Relaxed crystal structures

Cd2SeCl2 (P-3m1), relaxed in r2SCAN+rVV10:
{"group": "P-3m1", "cell": {"a": 3.921, "c": 8.992}, "sites": [["Se", "1a", 0, 0, 0], ["Cd", "2d", "1/3", "2/3", 0.1838], ["Cl", "2d", "2/3", "1/3", 0.3398]]}

Zn2SeCl2 (I-4m2), relaxed in r2SCAN+rVV10:
{"group": "I-4m2", "cell": {"a": 3.849, "c": 15.758}, "sites": [["Se", "2a", 0, 0, 0], ["Zn", "4f", 0, 0.5, 0.0918], ["Cl", "4e", 0, 0, 0.327]]}

Sn2SeCl2 (P-3m1), relaxed in r2SCAN+rVV10:
{"group": "P-3m1", "cell": {"a": 4.257, "c": 9.017}, "sites": [["Se", "1a", 0, 0, 0], ["Sn", "2d", "1/3", "2/3", 0.1943], ["Cl", "2d", "2/3", "1/3", 0.3549]]}

SnCl2 (P-3m1), no spin, relaxed in r2SCAN+rVV10:
{"group": "P-3m1", "cell": {"a": 4.236, "c": 5.713}, "sites": [["Sn", "1a", 0, 0, 0], ["Cl", "2d", "1/3", "2/3", 0.2597]]}

Cd2SeCl2 (P3m1), relaxed in r2SCAN+rVV10:
{"group": "P3m1", "cell": {"a": 4.052, "c": 9.136}, "sites": [["Cl", "1a", 0, 0, 0], ["Cd", "1b", "1/3", "2/3", 0.1621], ["Se", "1c", "2/3", "1/3", 0.3103], ["Cd", "1c", "2/3", "1/3", 0.5819], ["Cl", "1b", "1/3", "2/3", 0.7077]]}

Cd2SeCl2 (I-4m2), relaxed in r2SCAN+rVV10:
{"group": "I-4m2", "cell": {"a": 4.291, "c": 14.802}, "sites": [["Se", "2a", 0, 0, 0], ["Cd", "4f", 0, 0.5, 0.1019], ["Cl", "4e", 0, 0, 0.3095]]}

Hg2SeCl2 (I-4m2), relaxed in r2SCAN:
{"group": "I-4m2", "cell": {"a": 4.363, "c": 15.266}, "sites": [["Se", "2a", 0, 0, 0], ["Hg", "4f", 0, 0.5, 0.097], ["Cl", "4e", 0, 0, 0.3132]]}

Zn2SeCl2 (P-4m2), relaxed in r2SCAN+rVV10:
{"group": "P-4m2", "cell": {"a": 3.858, "c": 15.516}, "sites": [["Zn", "1a", 0, 0, 0], ["Se", "2g", 0, 0.5, 0.0941], ["Zn", "2f", 0.5, 0.5, 0.1874], ["Cl", "2g", 0, 0.5, 0.7308], ["Cl", "2g", 0, 0.5, 0.4198], ["Zn", "1d", 0, 0, 0.5]]}

Zn2SeCl2 (P-4m2), relaxed in r2SCAN+rVV10:
{"group": "P-4m2", "cell": {"a": 3.855, "c": 31.061}, "sites": [["Zn", "1a", 0, 0, 0], ["Se", "2g", 0, 0.5, 0.0472], ["Zn", "2f", 0.5, 0.5, 0.0943], ["Se", "2g", 0, 0.5, 0.8586], ["Zn", "2e", 0, 0, 0.188], ["Cl", "2g", 0, 0.5, 0.229], ["Cl", "2g", 0, 0.5, 0.6958], ["Zn", "2f", 0.5, 0.5, 0.3443], ["Cl", "2g", 0, 0.5, 0.3844], ["Cl", "2g", 0, 0.5, 0.5401], ["Zn", "1d", 0, 0, 0.5]]}

Zn2SeCl2 (C2), relaxed in r2SCAN+rVV10:
{"group": "C2", "cell": {"a": 10.932, "b": 10.937, "c": 8.594, "beta": 108.29}, "sites": [["Zn", "4c", 0.2588, 0, 0.0034], ["Zn", "2a", 0, 0.2585, 0], ["Zn", "2a", 0, 0.7425, 0], ["Zn", "4c", 0.083, 0.0012, 0.3415], ["Zn", "4c", 0.8371, 0.2488, 0.3515], ["Se", "4c", 0.1691, 0.8728, 0.1736], ["Se", "4c", 0.9138, 0.1267, 0.168], ["Cl", "4c", 0.9196, 0.6223, 0.1637], ["Cl", "4c", 0.6617, 0.8795, 0.1608], ["Cl", "2b", 0, 0.8792, 0.5], ["Cl", "2b", 0, 0.373, 0.5], ["Cl", "4c", 0.7544, 0.1255, 0.5077]]}

Zn2SeCl2 (C2), relaxed in r2SCAN+rVV10:
{"group": "C2", "cell": {"a": 11.001, "b": 11.068, "c": 15.836, "beta": 89.97}, "sites": [["Se", "2a", 0, 0.125, 0], ["Se", "2a", 0, 0.62, 0], ["Se", "4c", 0.253, 0.8734, 0.0002], ["Zn", "4c", 0.1272, 0.0001, 0.0897], ["Zn", "4c", 0.38, 0.7525, 0.092], ["Zn", "4c", 0.3701, 0.2436, 0.0884], ["Zn", "4c", 0.6224, -0.0044, 0.0929], ["Se", "4c", -0.0024, 0.8715, 0.178], ["Se", "4c", 0.2517, 0.6246, 0.18], ["Cl", "4c", 0.2493, 0.1221, 0.1716], ["Cl", "4c", 0.501, 0.8734, 0.175], ["Zn", "4c", 0.8752, -0.0025, 0.2691], ["Zn", "4c", 0.1242, 0.7489, 0.268], ["Cl", "4c", 0.0028, 0.1196, 0.3449], ["Cl", "4c", 0.2463, 0.8727, 0.3461], ["Cl", "4c", 0.247, 0.3766, 0.3457], ["Cl", "4c", 0.5034, 0.1246, 0.347], ["Zn", "4c", 0.125, -0.0026, 0.4231], ["Zn", "4c", 0.6252, 0, 0.4236], ["Cl", "2b", 0, 0.8755, 0.5], ["Cl", "2b", 0, 0.3788, 0.5], ["Cl", "4c", 0.2496, 0.1202, 0.4981]]}
